Relaxed structures: Fm-3m NaF(100) on Pm-3m KZnF3(100)

8 cells of NaF(100) on 5 of KZnF3(100), with [010] along [012]; the film is strained by −0.8% and −0.8% in the plane and +0.5% along its normal. The learned potential PET-MAD placed the film on the substrate, for up to three pairs of terminations. DFT then relaxed up to 6 Å on each side of the interface, with the rest of the substrate held and the rest of the film rigid, and the same atoms of each slab alone.

The interface (139 F, 25 K, 64 Na and 25 Zn atoms), relaxed in r2SCAN+rVV10:
253
Lattice="4.0344 8.0688 0 -8.0688 4.0344 0 0 0 50.4" pbc="T T F"
F -2.022 2.016 6.884
F -6.057 6.05 6.884
F -2.022 6.05 6.884
F 2.012 6.05 6.884
F -2.022 10.085 6.884
K -4.037 4.032 7.052
K -0.003 4.032 7.052
K -4.037 8.067 7.052
K -0.003 8.067 7.052
K 4.032 8.067 7.052
Zn -2.021 2.017 8.877
F -0.003 2.015 8.92
F -6.055 4.034 8.92
F -2.021 4.034 8.92
F 2.014 4.034 8.92
F -4.037 6.049 8.92
F -0.003 6.049 8.92
Zn -6.055 6.051 8.877
Zn -2.021 6.051 8.877
Zn 2.014 6.051 8.877
F -2.021 8.069 8.92
F 2.014 8.069 8.92
F -4.037 10.083 8.92
Zn -2.021 10.086 8.877
F -0.003 10.083 8.92
F -2.018 2.016 10.906
K -4.036 4.03 10.942
K -0.002 4.031 10.942
F -6.053 6.05 10.906
F -2.018 6.05 10.906
F 2.016 6.05 10.906
K -4.036 8.065 10.942
K -0.002 8.065 10.942
K 4.033 8.065 10.942
F -2.018 10.085 10.906
F -4.034 2.017 12.922
Zn -2.017 2.017 12.922
F 0 2.017 12.922
F -6.052 4.034 12.922
F -2.017 4.034 12.922
F 2.017 4.034 12.922
Zn -6.052 6.052 12.922
F -4.034 6.052 12.922
Zn -2.017 6.052 12.922
F 0 6.052 12.922
Zn 2.017 6.052 12.922
F -2.017 8.069 12.922
F 2.017 8.069 12.922
F -4.034 10.086 12.922
Zn -2.017 10.086 12.922
K 0 0 14.939
F -2.017 2.017 14.939
K -4.034 4.034 14.939
K 0 4.034 14.939
F -6.052 6.052 14.939
F -2.017 6.052 14.939
F 2.017 6.052 14.939
K -4.034 8.069 14.939
K 0 8.069 14.939
F -2.017 10.086 14.939
F -4.034 2.017 16.956
Zn -2.017 2.017 16.956
F 0 2.017 16.956
F -6.052 4.034 16.956
F -2.017 4.034 16.956
F 2.017 4.034 16.956
Zn -6.052 6.052 16.956
F -4.034 6.052 16.956
Zn -2.017 6.052 16.956
F 0 6.052 16.956
Zn 2.017 6.052 16.956
F -2.017 8.069 16.956
F 2.017 8.069 16.956
F -4.034 10.086 16.956
Zn -2.017 10.086 16.956
K 0 0 18.974
F -2.017 2.017 18.974
K -4.034 4.034 18.974
K 0 4.034 18.974
F -6.052 6.052 18.974
F -2.017 6.052 18.974
F 2.017 6.052 18.974
K -4.034 8.069 18.974
K 0 8.069 18.974
F -2.017 10.086 18.974
F -4.034 6.052 20.928
F 2.018 8.069 20.927
F -4.032 2.025 20.984
Zn -2.016 2.005 20.995
F 0.012 2.022 21.017
F -6.058 4.036 20.984
F -2.013 4.022 21.017
F 2.014 4.047 21.017
F -0.011 6.048 21.017
Zn -6.038 6.053 20.995
Zn -2.03 6.051 20.995
Zn 2.017 6.065 20.995
F -2.01 8.068 20.985
F -4.036 10.079 20.984
Zn -2.017 10.087 20.957
K 0.002 4.036 22.941
F -2.035 1.88 23.008
K -8.046 4.04 23.02
K -4.026 4.014 23.02
F -5.913 6.031 23.009
F -2.151 6.072 23.01
F 2.038 6.189 23.009
K -4.038 8.09 23.021
K -0.019 8.064 23.021
F -2.016 10.089 22.956
F 0.099 2.069 24.864
F -1.965 3.938 24.864
F 1.97 4.133 24.864
F -0.095 6.003 24.866
Zn -2.016 10.088 24.9
Zn -1.93 1.972 25.025
Zn -2.061 5.967 25.026
Zn -6.004 6.138 25.026
Zn 1.934 6.099 25.026
F -4.045 2.147 25.066
F -6.178 4.024 25.069
F -1.887 8.082 25.065
F -4.022 9.959 25.065
F -4.033 6.052 25.168
F 2.019 8.069 25.168
Na 0.003 4.035 26.673
F -1.293 2.085 27.063
F -1.947 5.332 27.062
F 1.299 5.986 27.064
F -6.116 6.774 27.063
Na -3.228 3.131 27.286
Na -7.159 4.837 27.288
Na -0.9 7.267 27.285
Na -4.835 8.973 27.29
Na -4.031 6.052 27.474
Na 2.021 8.069 27.473
F -2.954 8.04 27.649
F 0.033 9.147 27.649
F -4.06 11.026 27.649
F -5.107 4.064 27.651
Na -2.014 10.085 27.75
Na -1.041 2.056 29.636
F 0.003 4.035 29.55
Na -1.975 5.079 29.641
Na 1.046 6.013 29.636
Na -6.088 7.025 29.639
F -3.009 3.096 29.7
F -7.126 5.057 29.699
F -4.031 6.052 29.742
F -0.936 7.048 29.699
F 2.02 8.07 29.741
F -5.054 9.008 29.698
Na -5.068 4.057 29.827
Na -2.994 8.046 29.825
Na 0.025 9.107 29.825
Na -4.055 11.066 29.826
F -2.014 10.086 29.917
F -1.014 2.03 32
Na -3.015 3.048 32.022
Na 0.003 4.034 31.977
Na -7.08 5.05 32.021
F -2.001 5.053 32
F 1.021 6.04 31.999
Na -4.031 6.053 32.036
F -6.061 7.051 32
Na -0.983 7.054 32.02
Na 2.02 8.069 32.034
Na -5.047 9.056 32.02
F -5.047 4.047 32.071
F -3.015 8.058 32.07
F 0.015 9.086 32.07
Na -2.014 10.086 32.111
F -4.043 11.088 32.07
Na -1.006 2.018 34.333
F -3.023 3.027 34.333
Na -5.04 4.035 34.333
F 0.003 4.036 34.333
F -7.057 5.044 34.333
Na -2.014 5.044 34.333
F -4.031 6.053 34.333
Na 1.012 6.053 34.333
Na -6.048 7.061 34.333
F -1.005 7.061 34.333
Na -3.023 8.07 34.333
F 2.02 8.07 34.333
F -5.04 9.079 34.333
Na 0.003 9.079 34.333
F -2.014 10.087 34.333
Na -4.031 11.096 34.333
F -1.006 2.018 36.618
Na -3.023 3.027 36.618
F -5.04 4.035 36.618
Na 0.003 4.036 36.618
Na -7.057 5.044 36.618
F -2.014 5.044 36.618
Na -4.031 6.053 36.618
F 1.012 6.053 36.618
F -6.048 7.061 36.618
Na -1.005 7.061 36.618
F -3.023 8.07 36.618
Na 2.02 8.07 36.618
Na -5.04 9.079 36.618
F 0.003 9.079 36.618
Na -2.014 10.087 36.618
F -4.031 11.096 36.618
Na -1.006 2.018 38.902
F -3.023 3.027 38.902
Na -5.04 4.035 38.902
F 0.003 4.036 38.902
F -7.057 5.044 38.902
Na -2.014 5.044 38.902
F -4.031 6.053 38.902
Na 1.012 6.053 38.902
Na -6.048 7.061 38.902
F -1.005 7.061 38.902
Na -3.023 8.07 38.902
F 2.02 8.07 38.902
F -5.04 9.079 38.902
Na 0.003 9.079 38.902
F -2.014 10.087 38.902
Na -4.031 11.096 38.902
F -0.998 2.023 41.196
Na -3.016 3.03 41.203
F -5.033 4.04 41.196
Na 0.009 4.039 41.203
Na -7.051 5.048 41.203
F -2.007 5.048 41.196
Na -4.025 6.056 41.203
F 1.019 6.057 41.196
F -6.041 7.066 41.196
Na -0.999 7.065 41.203
F -3.016 8.074 41.196
Na 2.026 8.073 41.203
Na -5.034 9.082 41.203
F 0.01 9.083 41.196
Na -2.008 10.091 41.203
F -4.024 11.1 41.196
Na -1.004 2.017 43.482
F -3.021 3.027 43.52
Na -5.039 4.034 43.482
F 0.005 4.035 43.52
F -7.055 5.044 43.52
Na -2.013 5.043 43.482
F -4.029 6.053 43.52
Na 1.013 6.051 43.482
Na -6.048 7.06 43.482
F -1.004 7.061 43.52
Na -3.022 8.068 43.482
F 2.022 8.07 43.52
F -5.038 9.078 43.52
Na 0.004 9.077 43.482
F -2.012 10.087 43.52
Na -4.03 11.094 43.482

The strained slab of Fm-3m NaF(100) alone (64 F and 64 Na atoms), relaxed in r2SCAN+rVV10:
128
Lattice="4.0344 8.0688 0 -8.0688 4.0344 0 0 0 30.24" pbc="T T F"
F -1.004 2.018 7.085
Na -3.02 3.025 7.1
F -5.038 4.035 7.087
Na 0.004 4.035 7.104
Na -7.055 5.045 7.099
F -2.013 5.043 7.085
Na -4.031 6.052 7.104
F 1.012 6.052 7.085
F -6.048 7.061 7.085
Na -1.006 7.059 7.1
F -3.022 8.069 7.088
Na 2.021 8.069 7.104
Na -5.041 9.079 7.1
F 0.004 9.078 7.087
Na -2.013 10.087 7.108
F -4.031 11.096 7.087
Na -1.006 2.018 9.388
F -3.022 3.027 9.392
Na -5.04 4.035 9.39
F 0.003 4.036 9.393
F -7.057 5.045 9.392
Na -2.015 5.044 9.388
F -4.031 6.053 9.394
Na 1.011 6.053 9.388
Na -6.048 7.061 9.388
F -1.005 7.061 9.392
Na -3.023 8.07 9.391
F 2.02 8.07 9.394
F -5.04 9.079 9.392
Na 0.003 9.078 9.39
F -2.014 10.087 9.395
Na -4.031 11.096 9.39
F -1.005 2.019 11.689
Na -3.023 3.027 11.688
F -5.04 4.036 11.689
Na 0.003 4.036 11.69
Na -7.057 5.044 11.689
F -2.014 5.045 11.689
Na -4.032 6.053 11.69
F 1.012 6.054 11.689
F -6.048 7.062 11.689
Na -1.006 7.062 11.688
F -3.022 8.071 11.689
Na 2.02 8.07 11.69
Na -5.04 9.079 11.688
F 0.003 9.079 11.689
Na -2.014 10.088 11.692
F -4.031 11.096 11.689
Na -1.005 2.019 13.985
F -3.023 3.028 13.985
Na -5.04 4.037 13.985
F 0.003 4.037 13.985
F -7.057 5.045 13.985
Na -2.014 5.045 13.985
F -4.031 6.054 13.985
Na 1.012 6.054 13.985
Na -6.048 7.062 13.985
F -1.006 7.062 13.985
Na -3.023 8.071 13.985
F 2.02 8.071 13.985
F -5.04 9.08 13.985
Na 0.003 9.08 13.985
F -2.014 10.088 13.985
Na -4.031 11.097 13.985
F -1.005 2.019 16.269
Na -3.023 3.028 16.269
F -5.04 4.037 16.269
Na 0.003 4.037 16.269
Na -7.057 5.045 16.269
F -2.014 5.045 16.269
Na -4.031 6.054 16.269
F 1.012 6.054 16.269
F -6.048 7.062 16.269
Na -1.006 7.062 16.269
F -3.023 8.071 16.269
Na 2.02 8.071 16.269
Na -5.04 9.08 16.269
F 0.003 9.08 16.269
Na -2.014 10.088 16.269
F -4.031 11.097 16.269
Na -1.005 2.019 18.554
F -3.023 3.028 18.554
Na -5.04 4.037 18.554
F 0.003 4.037 18.554
F -7.057 5.045 18.554
Na -2.014 5.045 18.554
F -4.031 6.054 18.554
Na 1.012 6.054 18.554
Na -6.048 7.062 18.554
F -1.006 7.062 18.554
Na -3.023 8.071 18.554
F 2.02 8.071 18.554
F -5.04 9.08 18.554
Na 0.003 9.08 18.554
F -2.014 10.088 18.554
Na -4.031 11.097 18.554
F -0.998 2.024 20.848
F -5.033 4.041 20.848
F -2.007 5.05 20.848
F 1.019 6.058 20.848
F -6.041 7.067 20.848
F -3.016 8.075 20.848
F 0.01 9.084 20.848
F -4.024 11.101 20.848
Na -3.016 3.031 20.854
Na 0.009 4.04 20.854
Na -7.051 5.049 20.854
Na -4.025 6.057 20.854
Na -0.999 7.066 20.854
Na 2.026 8.075 20.854
Na -5.034 9.083 20.854
Na -2.008 10.092 20.854
Na -1.004 2.018 23.134
Na -5.039 4.035 23.134
Na -2.013 5.044 23.134
Na 1.013 6.052 23.134
Na -6.047 7.061 23.134
Na -3.022 8.069 23.134
Na 0.004 9.078 23.134
Na -4.03 11.095 23.134
F -3.021 3.028 23.171
F 0.005 4.036 23.171
F -7.055 5.045 23.171
F -4.029 6.054 23.171
F -1.004 7.062 23.171
F 2.022 8.071 23.171
F -5.038 9.079 23.171
F -2.012 10.088 23.171

The interface (139 F, 25 K, 64 Na and 25 Zn atoms), relaxed in r2SCAN+rVV10:
253
Lattice="4.0344 8.0688 0 -8.0688 4.0344 0 0 0 50.4" pbc="T T F"
F -4.041 2.02 6.825
F -0.006 2.02 6.825
F -6.061 4.033 6.823
F -2.027 4.033 6.823
F 2.008 4.033 6.823
F -4.041 6.055 6.825
F -0.006 6.055 6.825
F -2.027 8.067 6.823
F 2.008 8.067 6.823
F -4.041 10.089 6.825
Zn -2.025 2.018 6.891
Zn -6.059 6.052 6.891
Zn -2.025 6.052 6.891
Zn 2.01 6.052 6.891
Zn -2.025 10.087 6.891
K -4.039 4.034 8.81
K -0.005 4.034 8.81
K -4.039 8.068 8.81
K -0.005 8.068 8.81
K 4.029 8.068 8.81
F -2.021 2.017 8.878
F -6.055 6.051 8.878
F -2.021 6.051 8.878
F 2.013 6.051 8.878
F -2.021 10.085 8.878
Zn -2.021 2.019 10.892
F -0.004 2.017 10.888
F -6.056 4.036 10.889
F -2.022 4.036 10.889
F 2.013 4.036 10.889
Zn -6.055 6.053 10.892
F -4.038 6.051 10.888
Zn -2.021 6.053 10.892
F -0.004 6.051 10.888
Zn 2.013 6.053 10.892
F -2.022 8.071 10.889
F 2.013 8.071 10.889
F -4.038 10.085 10.888
Zn -2.021 10.088 10.892
F -0.004 10.085 10.888
K 0 0 12.903
F -2.017 2.017 12.903
K -4.034 4.034 12.903
K 0 4.034 12.903
F -6.052 6.052 12.903
F -2.017 6.052 12.903
F 2.017 6.052 12.903
K -4.034 8.069 12.903
K 0 8.069 12.903
F -2.017 10.086 12.903
F -4.034 2.017 14.92
Zn -2.017 2.017 14.92
F 0 2.017 14.92
F -6.052 4.034 14.92
F -2.017 4.034 14.92
F 2.017 4.034 14.92
Zn -6.052 6.052 14.92
F -4.034 6.052 14.92
Zn -2.017 6.052 14.92
F 0 6.052 14.92
Zn 2.017 6.052 14.92
F -2.017 8.069 14.92
F 2.017 8.069 14.92
F -4.034 10.086 14.92
Zn -2.017 10.086 14.92
K 0 0 16.937
F -2.017 2.017 16.937
K -4.034 4.034 16.937
K 0 4.034 16.937
F -6.052 6.052 16.937
F -2.017 6.052 16.937
F 2.017 6.052 16.937
K -4.034 8.069 16.937
K 0 8.069 16.937
F -2.017 10.086 16.937
F -4.034 2.017 18.954
Zn -2.017 2.017 18.954
F 0 2.017 18.954
F -6.052 4.034 18.954
F -2.017 4.034 18.954
F 2.017 4.034 18.954
Zn -6.052 6.052 18.954
F -4.034 6.052 18.954
Zn -2.017 6.052 18.954
F 0 6.052 18.954
Zn 2.017 6.052 18.954
F -2.017 8.069 18.954
F 2.017 8.069 18.954
F -4.034 10.086 18.954
Zn -2.017 10.086 18.954
K -4.041 4.033 20.945
K 0.003 4.029 20.947
K -4.042 8.067 20.942
K 0 8.074 20.927
K -0.002 0.005 20.951
F -2.001 2.033 20.97
F -6.071 6.048 20.982
F -2.018 6.031 20.952
F 2.032 6.047 20.963
F -2.042 10.103 20.963
F -4.06 2.038 22.902
F -4.02 6.022 22.925
F 0.007 6.05 22.89
F -2.035 8.057 22.876
F 2.023 8.09 22.912
Zn -2.033 2.033 23.008
F -0.009 2.033 23.028
F -6.089 4.018 22.992
F -2.006 4.038 22.962
Zn -6.048 6.045 23.016
Zn -2.011 6.045 22.978
Zn 2.015 6.066 22.997
F -6.043 8.08 22.976
F -4.051 10.088 22.971
Zn -2.04 10.075 22.998
K -0.035 8.083 24.717
K -4.04 3.993 24.843
K 0.036 4.13 24.827
K -3.983 8.008 24.807
K 3.945 8.067 24.849
F -2.176 2.032 24.998
F -5.935 6.044 24.975
F -1.92 6.086 24.976
F 1.947 6.178 24.996
F -2.05 9.926 24.991
Na -1.449 6.141 27.289
Na 1.711 7.002 27.345
F -0.288 8.127 27.331
Na -2.264 9.278 27.316
Na -3.237 2.05 27.387
F -2.411 4.12 27.446
F 0.554 5.019 27.425
F -3.438 7.26 27.404
F -1.248 0.944 27.523
F -5.254 3.207 27.485
F -4.305 10.171 27.475
Na -0.422 3.01 27.649
Na -4.421 5.257 27.602
Na -5.468 8.175 27.594
Na -7.288 4.104 27.715
F -6.453 6.164 27.73
F -3.329 2.075 29.74
F -1.377 6.144 29.711
F 1.674 7.092 29.733
Na -0.325 8.134 29.693
F -2.319 9.184 29.724
Na -1.347 1.028 29.819
Na -5.32 3.106 29.802
Na -2.378 4.128 29.778
Na 0.618 5.119 29.774
F -4.368 5.166 29.835
Na -3.354 7.196 29.762
F -5.4 8.173 29.828
Na -4.354 10.159 29.791
F -0.383 3.09 29.86
F -7.365 4.095 29.895
Na -6.404 6.15 29.924
F -0.335 8.146 32.05
F -1.35 1.072 32.1
Na -3.356 2.089 32.078
F -5.362 3.106 32.094
Na -0.357 3.105 32.121
Na -7.39 4.105 32.134
F -2.364 4.119 32.086
Na -4.367 5.136 32.112
F 0.654 5.123 32.083
F -6.394 6.139 32.144
Na -1.356 6.139 32.066
Na 1.673 7.127 32.075
F -3.362 7.158 32.077
Na -5.386 8.162 32.11
Na -2.342 9.164 32.07
F -4.369 10.163 32.092
Na -1.347 1.09 34.392
F -3.365 2.098 34.392
Na -5.382 3.107 34.392
F -0.339 3.107 34.392
F -7.399 4.115 34.392
Na -2.356 4.116 34.392
F -4.373 5.124 34.392
Na 0.67 5.124 34.392
Na -6.39 6.133 34.392
F -1.347 6.133 34.392
Na -3.365 7.141 34.392
F 1.678 7.141 34.392
F -5.382 8.15 34.392
Na -0.339 8.15 34.392
F -2.356 9.159 34.392
Na -4.373 10.167 34.392
F -1.347 1.09 36.677
Na -3.365 2.098 36.677
F -5.382 3.107 36.677
Na -0.339 3.107 36.677
Na -7.399 4.115 36.677
F -2.356 4.116 36.677
Na -4.373 5.124 36.677
F 0.67 5.124 36.677
F -6.39 6.133 36.677
Na -1.347 6.133 36.677
F -3.365 7.141 36.677
Na 1.678 7.141 36.677
Na -5.382 8.15 36.677
F -0.339 8.15 36.677
Na -2.356 9.159 36.677
F -4.373 10.167 36.677
Na -1.347 1.09 38.961
F -3.365 2.098 38.961
Na -5.382 3.107 38.961
F -0.339 3.107 38.961
F -7.399 4.115 38.961
Na -2.356 4.116 38.961
F -4.373 5.124 38.961
Na 0.67 5.124 38.961
Na -6.39 6.133 38.961
F -1.347 6.133 38.961
Na -3.365 7.141 38.961
F 1.678 7.141 38.961
F -5.382 8.15 38.961
Na -0.339 8.15 38.961
F -2.356 9.159 38.961
Na -4.373 10.167 38.961
F -1.34 1.094 41.255
Na -3.358 2.102 41.261
F -5.375 3.111 41.255
Na -0.333 3.11 41.261
Na -7.393 4.119 41.261
F -2.349 4.12 41.255
Na -4.367 5.128 41.261
F 0.677 5.129 41.255
F -6.383 6.137 41.255
Na -1.341 6.136 41.261
F -3.357 7.146 41.255
Na 1.684 7.145 41.261
Na -5.376 8.153 41.261
F -0.332 8.154 41.255
Na -2.35 9.162 41.261
F -4.366 10.172 41.255
Na -1.346 1.088 43.541
Na -5.381 3.105 43.541
Na -2.355 4.114 43.541
Na 0.671 5.123 43.541
Na -6.389 6.131 43.541
Na -3.364 7.14 43.541
Na -0.338 8.148 43.541
Na -4.372 10.166 43.541
F -3.363 2.098 43.579
F -0.337 3.107 43.579
F -7.397 4.115 43.579
F -4.371 5.124 43.579
F -1.346 6.133 43.579
F 1.68 7.141 43.579
F -5.38 8.15 43.579
F -2.354 9.158 43.579
